Relaxed structures from a DFT study of Ru at the coincidence interface of Cu(111) with N-terminated wurtzite AlN(000-1)

They can include metastable forms and reference structures, such as a clean host or a free molecule. Learned potentials proposed many of the starting structures, and made any amorphous part.

A slab (Al36Cu88N36, net moment 5.9 μB), relaxed in r2SCAN with the first 31 atoms held:
160
Lattice="8.849 2.1896 0 -6.3207 6.5687 0 0 0 35.87" pbc="T T F"
N 1.267 1.196 14.029
N 4.219 1.945 14.029
N 7.164 2.667 14.021
N -0.851 3.387 14.015
N 2.095 4.127 14.029
N 5.051 4.865 14.015
N -2.94 5.584 14.015
N -0.003 6.316 14.021
N 2.949 7.043 14.021
Al 0.829 2.896 14.648
Al 3.787 3.656 14.648
Al -3.355 7.284 14.648
Al -4.211 4.38 14.658
Al 6.729 4.367 14.658
Al -1.257 5.089 14.658
Al 1.676 5.836 14.672
Al -0.412 8.021 14.672
Al 2.525 8.737 14.672
Cu -0.004 0.984 17.049
Cu 6.314 3.134 16.995
Cu -1.249 3.168 16.955
Cu -2.552 5.348 16.955
Cu 0.017 5.346 16.995
Cu 2.546 5.334 17.049
Cu 5.061 5.319 16.955
Cu -5.071 5.355 16.995
Cu -1.282 7.519 17.049
Cu 1.263 7.531 16.978
Cu 2.513 0.97 17.111
Cu 3.792 3.136 17.111
Cu 1.276 3.161 17.111
N 0.842 2.909 6.502
N 4.634 6.558 6.502
N -0.423 8.018 6.501
N 3.791 3.639 6.73
N 6.741 4.369 6.728
N -1.265 5.098 6.73
N 1.685 5.828 6.727
N -3.372 7.288 6.728
N 2.527 8.748 6.729
Al 1.244 1.284 7.069
Al 4.289 1.914 7.069
Al 7.104 2.61 7.066
Al -0.766 3.373 7.067
Al 2.048 4.07 7.069
Al 5.036 4.933 7.067
Al -3.008 5.53 7.067
Al -0.02 6.393 7.066
Al 3.026 7.023 7.066
N 1.265 1.201 9.018
N 4.208 1.938 9.017
N 7.166 2.668 9.015
N -0.848 3.396 9.016
N 2.109 4.128 9.018
N 5.055 4.851 9.016
N -2.947 5.59 9.016
N 0.001 6.311 9.015
N 2.943 7.047 9.015
Al 0.842 2.908 9.585
Al 3.79 3.639 9.596
Al 6.74 4.368 9.592
Al -1.264 5.098 9.591
Al 1.685 5.829 9.594
Al 4.634 6.56 9.58
Al -3.372 7.289 9.596
Al -0.423 8.018 9.583
Al 2.527 8.748 9.594
N 0.842 2.907 11.512
N 3.789 3.64 11.519
N 6.738 4.367 11.511
N -1.262 5.097 11.511
N 1.685 5.829 11.515
N 4.634 6.562 11.505
N -3.37 7.29 11.519
N -0.423 8.017 11.508
N 2.526 8.748 11.515
Al 1.263 1.203 12.104
Al 4.216 1.938 12.104
Al 7.161 2.665 12.099
Al -0.847 3.392 12.094
Al 2.102 4.127 12.104
Al 5.054 4.86 12.094
Al -2.947 5.584 12.094
Al 0 6.315 12.099
Al 2.949 7.046 12.1
Cu -0.009 2.425 19.12
Cu 5.068 2.409 19.134
Cu 7.581 2.411 19.108
Cu -3.804 4.604 19.064
Cu -1.269 4.618 19.065
Cu 1.263 4.625 19.132
Cu 3.798 4.611 19.119
Cu 6.325 4.605 19.064
Cu -5.075 6.79 19.13
Cu -2.533 6.789 19.12
Cu 0.004 6.801 19.11
Cu 2.52 6.802 19.112
Cu 2.526 2.419 19.162
Cu -2.536 3.874 21.132
Cu -1.279 1.683 21.16
Cu 1.252 1.681 21.183
Cu 3.793 1.68 21.187
Cu 6.32 1.681 21.183
Cu -0.015 3.877 21.164
Cu 2.521 3.881 21.184
Cu 5.054 3.878 21.165
Cu -3.797 6.056 21.163
Cu -1.265 6.06 21.163
Cu 1.259 6.069 21.183
Cu 3.788 6.068 21.163
Cu 2.517 8.252 21.18
Cu 2.52 0.949 23.233
Cu -0.017 0.953 23.237
Cu -1.282 3.144 23.224
Cu 1.251 3.145 23.233
Cu 3.786 3.143 23.235
Cu 6.309 3.145 23.238
Cu -5.065 5.33 23.231
Cu -2.535 5.328 23.222
Cu -0.008 5.332 23.241
Cu 2.522 5.334 23.242
Cu 5.05 5.333 23.226
Cu -1.268 7.518 23.241
Cu 1.257 7.521 23.253
Cu -0.022 2.413 25.283
Cu 2.515 2.408 25.287
Cu 5.048 2.412 25.3
Cu 7.567 2.414 25.308
Cu -3.804 4.591 25.291
Cu -1.281 4.599 25.295
Cu 1.251 4.599 25.302
Cu 3.789 4.596 25.297
Cu 6.305 4.599 25.309
Cu -5.073 6.784 25.285
Cu -2.537 6.782 25.292
Cu -0.012 6.791 25.316
Cu 2.521 6.782 25.303
Cu 1.243 1.674 27.316
Cu 3.789 1.67 27.327
Cu -0.008 3.883 27.348
Cu 2.522 3.875 27.337
Cu -3.809 6.043 27.326
Cu 2.502 8.242 27.335
Cu -1.301 1.675 27.373
Cu 6.301 1.702 27.39
Cu -2.553 3.851 27.372
Cu 5.057 3.871 27.399
Cu -1.252 6.034 27.372
Cu 1.234 6.049 27.371
Cu 3.807 6.034 27.374
Cu 0.001 0.957 29.348
Cu 3.703 3.086 29.328
Cu -1.213 3.186 29.301
Cu -2.571 5.326 29.321
Cu 2.516 5.312 29.331
Cu -1.298 7.511 29.329
Cu 1.262 7.51 29.333
Cu 2.51 0.916 29.385
Cu 1.258 3.112 29.352
Cu -5.097 5.341 29.352

A slab (Al36Cu87N36Ru, net moment 7 μB), relaxed in r2SCAN with the first 31 atoms held:
160
Lattice="8.849 2.1896 0 -6.3207 6.5687 0 0 0 35.87" pbc="T T F"
N 1.267 1.196 14.029
N 4.219 1.945 14.029
N 7.164 2.667 14.021
N -0.851 3.387 14.015
N 2.095 4.127 14.029
N 5.051 4.865 14.015
N -2.94 5.584 14.015
N -0.003 6.316 14.021
N 2.949 7.043 14.021
Al 0.829 2.896 14.648
Al 3.787 3.656 14.648
Al -3.355 7.284 14.648
Al -4.211 4.38 14.658
Al 6.729 4.367 14.658
Al -1.257 5.089 14.658
Al 1.676 5.836 14.672
Al -0.412 8.021 14.672
Al 2.525 8.737 14.672
Cu -0.004 0.984 17.049
Cu 6.314 3.134 16.995
Cu -1.249 3.168 16.955
Cu -2.552 5.348 16.955
Cu 0.017 5.346 16.995
Cu 2.546 5.334 17.049
Cu 5.061 5.319 16.955
Cu -5.071 5.355 16.995
Cu -1.282 7.519 17.049
Cu 1.263 7.531 16.978
Cu 2.513 0.97 17.111
Cu 3.792 3.136 17.111
Cu 1.276 3.161 17.111
N 0.842 2.909 6.502
N 4.634 6.559 6.502
N -0.423 8.018 6.501
N 3.791 3.639 6.729
N 6.741 4.369 6.729
N -1.265 5.098 6.729
N 1.684 5.828 6.728
N -3.372 7.288 6.729
N 2.527 8.748 6.728
Al 1.244 1.284 7.069
Al 4.29 1.914 7.068
Al 7.104 2.61 7.066
Al -0.767 3.373 7.067
Al 2.048 4.07 7.069
Al 5.036 4.933 7.067
Al -3.008 5.53 7.067
Al -0.02 6.393 7.066
Al 3.025 7.023 7.066
N 1.265 1.201 9.017
N 4.208 1.938 9.017
N 7.166 2.668 9.015
N -0.848 3.396 9.016
N 2.109 4.129 9.018
N 5.055 4.851 9.016
N -2.947 5.59 9.016
N 0.001 6.31 9.015
N 2.943 7.047 9.015
Al 0.842 2.908 9.585
Al 3.79 3.639 9.596
Al 6.74 4.368 9.592
Al -1.264 5.098 9.592
Al 1.685 5.829 9.595
Al 4.634 6.56 9.58
Al -3.372 7.289 9.596
Al -0.423 8.018 9.583
Al 2.527 8.748 9.595
N 0.842 2.907 11.512
N 3.789 3.64 11.519
N 6.738 4.367 11.512
N -1.262 5.097 11.512
N 1.685 5.829 11.515
N 4.634 6.562 11.505
N -3.37 7.29 11.519
N -0.423 8.017 11.508
N 2.526 8.748 11.515
Al 1.263 1.203 12.104
Al 4.216 1.938 12.104
Al 7.161 2.665 12.099
Al -0.847 3.392 12.094
Al 2.102 4.127 12.104
Al 5.054 4.86 12.094
Al -2.947 5.584 12.094
Al 0 6.315 12.099
Al 2.949 7.046 12.099
Cu -0.011 2.423 19.12
Cu 5.066 2.41 19.133
Cu 7.58 2.411 19.11
Cu -3.804 4.604 19.066
Cu -1.269 4.617 19.064
Cu 1.262 4.625 19.131
Cu 3.798 4.612 19.117
Cu 6.325 4.605 19.065
Cu -5.076 6.79 19.132
Cu -2.535 6.789 19.121
Cu 0.002 6.8 19.11
Cu 2.518 6.803 19.109
Cu 2.524 2.417 19.162
Cu -2.536 3.876 21.132
Cu -1.278 1.68 21.161
Cu 1.252 1.679 21.188
Cu 3.79 1.681 21.189
Cu 6.314 1.679 21.182
Cu -0.012 3.877 21.16
Cu 2.522 3.882 21.182
Cu 5.054 3.881 21.164
Cu -3.799 6.057 21.168
Cu -1.269 6.058 21.163
Cu 1.256 6.07 21.179
Cu 3.785 6.072 21.161
Cu 2.515 8.249 21.183
Cu -0.014 0.95 23.236
Cu -1.276 3.146 23.217
Cu 1.255 3.145 23.227
Cu 3.786 3.146 23.231
Cu 6.309 3.142 23.23
Cu -5.068 5.335 23.241
Cu -2.54 5.33 23.234
Cu -0.014 5.332 23.235
Cu 2.518 5.34 23.234
Cu 5.048 5.343 23.221
Cu -1.277 7.513 23.247
Cu 2.523 0.945 23.251
Cu 1.244 7.519 23.256
Cu -0.007 2.412 25.275
Cu 2.518 2.416 25.288
Cu 5.044 2.41 25.288
Cu 7.575 2.409 25.297
Cu -3.81 4.603 25.305
Cu -1.281 4.595 25.302
Cu 1.25 4.604 25.285
Cu 3.779 4.61 25.282
Cu 6.307 4.602 25.273
Cu -5.067 6.783 25.308
Cu -2.536 6.773 25.338
Cu -0.028 6.775 25.332
Cu 2.511 6.791 25.306
Cu -1.273 1.688 27.317
Cu 1.251 1.668 27.333
Cu 3.769 1.695 27.34
Cu 6.315 1.7 27.343
Cu 0.004 3.876 27.347
Cu 2.512 3.891 27.329
Cu 5.039 3.872 27.319
Cu -2.561 3.87 27.359
Cu -3.83 6.034 27.435
Cu 1.257 6.057 27.382
Cu 3.781 6.087 27.364
Cu 2.539 8.236 27.39
Ru -1.29 6.028 27.545
Cu 2.533 1.047 29.339
Cu -1.273 3.153 29.305
Cu 2.515 5.349 29.331
Cu 5.042 5.297 29.326
Cu 1.221 7.557 29.335
Cu -0.012 0.993 29.355
Cu 1.256 3.158 29.352
Cu 3.767 3.207 29.407
Cu 6.332 3.189 29.397
Cu -1.283 7.683 29.412

A slab (Al36Cu88N36Ru, net moment 3.8 μB), relaxed in r2SCAN with the first 31 atoms held:
161
Lattice="8.849 2.1896 0 -6.3207 6.5687 0 0 0 35.87" pbc="T T F"
N 1.267 1.196 14.029
N 4.219 1.945 14.029
N 7.164 2.667 14.021
N -0.851 3.387 14.015
N 2.095 4.127 14.029
N 5.051 4.865 14.015
N -2.94 5.584 14.015
N -0.003 6.316 14.021
N 2.949 7.043 14.021
Al 0.829 2.896 14.648
Al 3.787 3.656 14.648
Al -3.355 7.284 14.648
Al -4.211 4.38 14.658
Al 6.729 4.367 14.658
Al -1.257 5.089 14.658
Al 1.676 5.836 14.672
Al -0.412 8.021 14.672
Al 2.525 8.737 14.672
Cu -0.004 0.984 17.049
Cu 6.314 3.134 16.995
Cu -1.249 3.168 16.955
Cu -2.552 5.348 16.955
Cu 0.017 5.346 16.995
Cu 2.546 5.334 17.049
Cu 5.061 5.319 16.955
Cu -5.071 5.355 16.995
Cu -1.282 7.519 17.049
Cu 1.263 7.531 16.978
Cu 2.513 0.97 17.111
Cu 3.792 3.136 17.111
Cu 1.276 3.161 17.111
Ru -0.089 6.296 5.279
N 0.837 2.925 6.499
N -1.149 5.213 6.511
N 1.523 5.886 6.488
N -3.349 7.285 6.491
N -0.375 7.861 6.501
N 6.737 4.362 6.572
N 4.622 6.556 6.574
N 3.787 3.644 6.709
N -6.316 6.566 6.685
Al 1.329 1.264 6.971
Al 4.21 1.867 7.01
Al 7.126 2.681 7.031
Al -0.823 3.367 6.976
Al 2.024 4.136 7
Al 5.101 4.9 7.042
Al -2.981 5.607 6.966
Al 2.951 7.005 7.017
Al 0.032 6.318 7.532
N 1.261 1.201 8.974
N 4.243 1.934 8.974
N 7.15 2.638 8.984
N -0.848 3.423 8.972
N 2.103 4.155 8.973
N 5.047 4.849 9.005
N -2.92 5.579 8.967
N 2.919 7.034 8.979
N 0.001 6.316 9.293
Al 0.837 2.911 9.528
Al -4.213 4.378 9.521
Al 6.746 4.371 9.525
Al -3.367 7.282 9.528
Al 3.787 3.637 9.557
Al 2.529 8.749 9.559
Al 5.886 1.5 9.688
Al -1.306 5.058 9.67
Al 1.737 5.814 9.69
N 0.842 2.911 11.487
N 3.784 3.636 11.498
N 6.742 4.365 11.48
N 4.632 6.567 11.479
N -3.366 7.289 11.487
N 2.524 8.747 11.497
N 5.893 1.468 11.568
N -1.277 5.083 11.56
N 1.705 5.823 11.569
Al 1.266 1.205 12.075
Al 4.2 1.942 12.111
Al 7.17 2.679 12.106
Al -0.845 3.376 12.093
Al 2.106 4.111 12.111
Al 5.055 4.861 12.063
Al -2.962 5.587 12.094
Al -0.002 6.312 12.1
Al 2.964 7.055 12.107
Cu -0.01 2.426 19.12
Cu 5.067 2.409 19.133
Cu 7.581 2.412 19.109
Cu -3.804 4.606 19.062
Cu -1.268 4.619 19.063
Cu 1.264 4.627 19.133
Cu 3.798 4.612 19.12
Cu 6.325 4.605 19.062
Cu -5.076 6.793 19.132
Cu -2.534 6.791 19.12
Cu 0.004 6.802 19.11
Cu 2.519 6.804 19.11
Cu 2.525 2.421 19.165
Cu -2.536 3.875 21.124
Cu -1.28 1.682 21.159
Cu 1.249 1.684 21.188
Cu 3.791 1.681 21.189
Cu 6.318 1.681 21.183
Cu -0.013 3.88 21.163
Cu 2.522 3.883 21.189
Cu 5.055 3.877 21.165
Cu -3.801 6.059 21.164
Cu -1.265 6.06 21.16
Cu 1.258 6.071 21.183
Cu 3.786 6.073 21.16
Cu 2.515 8.253 21.182
Cu -0.019 0.953 23.241
Cu 2.513 0.952 23.239
Cu -1.279 3.144 23.21
Cu 3.788 3.143 23.238
Cu 6.31 3.14 23.24
Cu 1.253 3.151 23.239
Cu -5.072 5.337 23.242
Cu -2.537 5.331 23.211
Cu -0.007 5.338 23.241
Cu 2.52 5.344 23.242
Cu 5.047 5.339 23.21
Cu -1.269 7.518 23.242
Cu 1.254 7.524 23.258
Cu -0.015 2.413 25.276
Cu 2.514 2.411 25.297
Cu 5.052 2.403 25.311
Cu 7.573 2.398 25.327
Cu -3.803 4.603 25.273
Cu -1.276 4.595 25.272
Cu 1.253 4.613 25.313
Cu 3.782 4.601 25.277
Cu 6.303 4.601 25.27
Cu -5.081 6.785 25.314
Cu -2.544 6.786 25.28
Cu -0.005 6.797 25.33
Cu 2.503 6.794 25.329
Cu -1.301 1.678 27.309
Cu 1.232 1.682 27.338
Cu 3.784 1.657 27.339
Cu -2.541 3.865 27.327
Cu -0.017 3.855 27.345
Cu 2.53 3.882 27.338
Cu 5.035 3.876 27.345
Cu -1.269 6.033 27.315
Cu 3.791 6.076 27.311
Cu -3.794 6.057 27.352
Cu 6.3 1.709 27.454
Cu 1.225 6.035 27.459
Cu 2.545 8.236 27.457
Cu 2.436 0.94 29.335
Cu -0.148 1.125 29.327
Cu 3.832 3.08 29.335
Cu 1.276 3.219 29.335
Cu -3.827 4.579 29.308
Cu -1.267 4.609 29.308
Cu 6.325 4.568 29.307
Cu 2.728 5.361 29.328
Cu -1.359 7.317 29.328
Cu 1.248 7.522 29.381

A slab (Al36Cu87N36Ru, net moment 6.7 μB), relaxed in r2SCAN with the first 31 atoms held:
160
Lattice="8.849 2.1896 0 -6.3207 6.5687 0 0 0 35.87" pbc="T T F"
N 1.267 1.196 14.029
N 4.219 1.945 14.029
N 7.164 2.667 14.021
N -0.851 3.387 14.015
N 2.095 4.127 14.029
N 5.051 4.865 14.015
N -2.94 5.584 14.015
N -0.003 6.316 14.021
N 2.949 7.043 14.021
Al 0.829 2.896 14.648
Al 3.787 3.656 14.648
Al -3.355 7.284 14.648
Al -4.211 4.38 14.658
Al 6.729 4.367 14.658
Al -1.257 5.089 14.658
Al 1.676 5.836 14.672
Al -0.412 8.021 14.672
Al 2.525 8.737 14.672
Cu -0.004 0.984 17.049
Cu 6.314 3.134 16.995
Cu -1.249 3.168 16.955
Cu -2.552 5.348 16.955
Cu 0.017 5.346 16.995
Cu 2.546 5.334 17.049
Cu 5.061 5.319 16.955
Cu -5.071 5.355 16.995
Cu -1.282 7.519 17.049
Cu 1.263 7.531 16.978
Cu 2.513 0.97 17.111
Cu 3.792 3.136 17.111
Cu 1.276 3.161 17.111
N 0.842 2.909 6.502
N 4.634 6.559 6.502
N -0.423 8.018 6.501
N 3.791 3.639 6.729
N 6.741 4.369 6.729
N -1.265 5.098 6.729
N 1.684 5.828 6.728
N -3.372 7.289 6.729
N 2.527 8.748 6.728
Al 1.244 1.284 7.069
Al 4.29 1.914 7.069
Al 7.104 2.61 7.066
Al -0.767 3.373 7.067
Al 2.048 4.07 7.069
Al 5.036 4.933 7.067
Al -3.008 5.53 7.067
Al -0.021 6.393 7.066
Al 3.025 7.023 7.066
N 1.265 1.201 9.017
N 4.208 1.938 9.017
N 7.166 2.668 9.015
N -0.848 3.396 9.016
N 2.109 4.129 9.017
N 5.055 4.851 9.016
N -2.947 5.59 9.016
N 0.001 6.31 9.015
N 2.943 7.047 9.015
Al 0.842 2.908 9.585
Al 3.79 3.639 9.596
Al 6.74 4.368 9.592
Al -1.264 5.098 9.592
Al 1.684 5.829 9.594
Al 4.634 6.56 9.58
Al -3.372 7.289 9.596
Al -0.423 8.018 9.583
Al 2.527 8.748 9.595
N 0.842 2.907 11.512
N 3.789 3.64 11.519
N 6.738 4.367 11.512
N -1.262 5.097 11.511
N 1.685 5.829 11.515
N 4.634 6.562 11.505
N -3.37 7.29 11.519
N -0.423 8.017 11.508
N 2.526 8.748 11.515
Al 1.263 1.203 12.104
Al 4.216 1.938 12.104
Al 7.161 2.665 12.1
Al -0.847 3.392 12.094
Al 2.102 4.127 12.104
Al 5.054 4.86 12.094
Al -2.947 5.584 12.094
Al 0 6.315 12.099
Al 2.949 7.046 12.099
Cu -0.012 2.425 19.117
Cu 5.069 2.41 19.135
Cu 7.581 2.41 19.109
Cu -3.804 4.604 19.064
Cu -1.269 4.618 19.064
Cu 1.263 4.625 19.134
Cu 3.798 4.61 19.12
Cu 6.325 4.605 19.067
Cu -5.077 6.791 19.129
Cu -2.533 6.79 19.12
Cu 0.005 6.801 19.111
Cu 2.52 6.801 19.11
Cu 2.526 2.419 19.161
Cu -2.535 3.877 21.133
Cu -1.28 1.681 21.16
Cu 1.249 1.681 21.179
Cu 3.792 1.683 21.187
Cu 6.32 1.681 21.187
Cu -0.016 3.876 21.161
Cu 2.521 3.88 21.187
Cu 5.055 3.878 21.171
Cu -3.8 6.059 21.16
Cu -1.267 6.061 21.162
Cu 1.26 6.069 21.181
Cu 3.791 6.067 21.162
Cu 2.517 8.249 21.18
Cu -0.017 0.946 23.232
Cu 2.515 0.951 23.228
Cu -1.283 3.139 23.22
Cu 1.248 3.143 23.229
Cu 3.789 3.146 23.241
Cu 6.311 3.141 23.249
Cu -5.065 5.327 23.235
Cu -2.541 5.333 23.221
Cu -0.009 5.333 23.226
Cu 2.525 5.337 23.239
Cu 5.055 5.336 23.233
Cu -1.272 7.521 23.245
Cu 1.258 7.519 23.259
Cu -0.023 2.4 25.274
Cu 2.514 2.409 25.278
Cu 5.047 2.414 25.317
Cu 7.578 2.402 25.319
Cu -3.805 4.594 25.305
Cu -1.285 4.598 25.271
Cu 1.252 4.603 25.281
Cu 3.793 4.604 25.3
Cu 6.311 4.594 25.315
Cu -5.073 6.776 25.288
Cu -2.553 6.79 25.292
Cu -0.015 6.79 25.307
Cu 2.53 6.782 25.32
Cu 1.242 1.651 27.306
Cu 3.784 1.68 27.341
Cu -0.026 3.869 27.301
Cu 2.537 3.877 27.315
Cu -1.282 6.055 27.326
Cu 1.259 6.061 27.348
Cu -1.303 1.664 27.384
Cu 6.303 1.715 27.392
Cu -2.564 3.853 27.366
Cu 5.057 3.886 27.418
Cu -3.832 6.03 27.37
Cu 3.81 6.052 27.428
Cu 2.531 8.217 27.395
Cu -0.027 0.911 29.349
Cu -2.51 5.331 29.317
Cu 1.205 7.487 29.338
Cu 2.516 0.924 29.369
Cu -1.283 3.144 29.352
Ru 1.223 3.118 29.354
Cu 3.737 3.114 29.36
Cu -0.048 5.334 29.419
Cu 2.454 5.314 29.367
Cu -1.315 7.505 29.36

A slab (Al36Cu87N36Ru, net moment 7.4 μB), relaxed in r2SCAN with the first 31 atoms held:
160
Lattice="8.849 2.1896 0 -6.3207 6.5687 0 0 0 35.87" pbc="T T F"
N 1.267 1.196 14.029
N 4.219 1.945 14.029
N 7.164 2.667 14.021
N -0.851 3.387 14.015
N 2.095 4.127 14.029
N 5.051 4.865 14.015
N -2.94 5.584 14.015
N -0.003 6.316 14.021
N 2.949 7.043 14.021
Al 0.829 2.896 14.648
Al 3.787 3.656 14.648
Al -3.355 7.284 14.648
Al -4.211 4.38 14.658
Al 6.729 4.367 14.658
Al -1.257 5.089 14.658
Al 1.676 5.836 14.672
Al -0.412 8.021 14.672
Al 2.525 8.737 14.672
Cu -0.004 0.984 17.049
Cu 6.314 3.134 16.995
Cu -1.249 3.168 16.955
Cu -2.552 5.348 16.955
Cu 0.017 5.346 16.995
Cu 2.546 5.334 17.049
Cu 5.061 5.319 16.955
Cu -5.071 5.355 16.995
Cu -1.282 7.519 17.049
Cu 1.263 7.531 16.978
Cu 2.513 0.97 17.111
Cu 3.792 3.136 17.111
Cu 1.276 3.161 17.111
N 0.842 2.909 6.502
N 4.634 6.559 6.502
N -0.423 8.018 6.501
N 3.791 3.639 6.729
N 6.741 4.369 6.729
N -1.265 5.098 6.729
N 1.684 5.828 6.728
N -3.372 7.288 6.729
N 2.527 8.748 6.728
Al 1.244 1.284 7.069
Al 4.29 1.914 7.068
Al 7.104 2.61 7.066
Al -0.767 3.373 7.067
Al 2.048 4.07 7.069
Al 5.036 4.933 7.067
Al -3.008 5.53 7.067
Al -0.02 6.393 7.066
Al 3.025 7.023 7.066
N 1.265 1.201 9.017
N 4.208 1.938 9.017
N 7.166 2.669 9.015
N -0.848 3.396 9.016
N 2.109 4.128 9.017
N 5.055 4.851 9.016
N -2.947 5.59 9.016
N 0.001 6.31 9.015
N 2.943 7.047 9.015
Al 0.842 2.908 9.585
Al 3.79 3.639 9.596
Al 6.74 4.368 9.592
Al -1.264 5.098 9.592
Al 1.685 5.829 9.594
Al 4.634 6.56 9.58
Al -3.372 7.289 9.596
Al -0.422 8.018 9.583
Al 2.527 8.748 9.594
N 0.842 2.907 11.512
N 3.789 3.64 11.519
N 6.738 4.367 11.511
N -1.262 5.097 11.511
N 1.685 5.829 11.515
N 4.634 6.562 11.505
N -3.37 7.29 11.519
N -0.423 8.017 11.508
N 2.526 8.748 11.515
Al 1.263 1.203 12.104
Al 4.216 1.938 12.104
Al 7.161 2.665 12.099
Al -0.847 3.392 12.094
Al 2.102 4.127 12.104
Al 5.054 4.86 12.094
Al -2.947 5.584 12.094
Al 0 6.315 12.099
Al 2.949 7.046 12.1
Cu -0.012 2.424 19.118
Cu 5.068 2.41 19.136
Cu 7.58 2.41 19.107
Cu -3.804 4.603 19.066
Cu -1.27 4.618 19.064
Cu 1.262 4.624 19.134
Cu 3.797 4.611 19.122
Cu 6.325 4.604 19.066
Cu -5.077 6.79 19.13
Cu -2.533 6.79 19.119
Cu 0.004 6.8 19.111
Cu 2.52 6.801 19.109
Cu 2.526 2.42 19.16
Cu -2.538 3.873 21.135
Cu -1.28 1.679 21.16
Cu 1.25 1.682 21.177
Cu 3.792 1.683 21.187
Cu 6.319 1.68 21.183
Cu -0.02 3.875 21.16
Cu 2.521 3.88 21.189
Cu 5.054 3.879 21.171
Cu -3.799 6.058 21.162
Cu -1.268 6.06 21.161
Cu 1.26 6.067 21.181
Cu 3.788 6.069 21.167
Cu 2.517 8.248 21.179
Cu -0.013 0.95 23.23
Cu 2.515 0.953 23.228
Cu -1.285 3.136 23.224
Cu 1.244 3.144 23.227
Cu 3.785 3.146 23.244
Cu 6.309 3.142 23.242
Cu -5.064 5.33 23.239
Cu -2.541 5.327 23.221
Cu -0.011 5.329 23.227
Cu 2.525 5.334 23.248
Cu 5.048 5.334 23.241
Cu -1.272 7.52 23.24
Cu 1.259 7.517 23.25
Cu -0.023 2.403 25.282
Cu 2.504 2.41 25.282
Cu 5.046 2.416 25.308
Cu 7.581 2.405 25.297
Cu -3.808 4.592 25.313
Cu -1.285 4.594 25.278
Cu 1.248 4.597 25.291
Cu 3.791 4.598 25.322
Cu 6.3 4.589 25.32
Cu -5.071 6.781 25.295
Cu -2.552 6.784 25.277
Cu -0.011 6.787 25.292
Cu 2.53 6.782 25.317
Cu 1.238 1.661 27.329
Cu 3.773 1.68 27.313
Cu -0.024 3.865 27.323
Cu 2.52 3.867 27.334
Cu -1.282 6.056 27.314
Cu 1.254 6.057 27.338
Cu -1.303 1.664 27.362
Cu 6.326 1.712 27.352
Cu -2.571 3.848 27.368
Cu -3.829 6.028 27.369
Cu 3.799 6.046 27.44
Cu 2.537 8.221 27.384
Cu 5.056 3.873 27.473
Cu -0.051 0.935 29.327
Cu -1.261 3.151 29.317
Cu -2.514 5.332 29.341
Cu 2.416 5.256 29.34
Cu 1.263 7.484 29.347
Cu 2.463 0.91 29.367
Cu 1.2 3.087 29.392
Cu 3.65 3.099 29.365
Cu -0.028 5.303 29.421
Ru -1.288 7.54 29.379
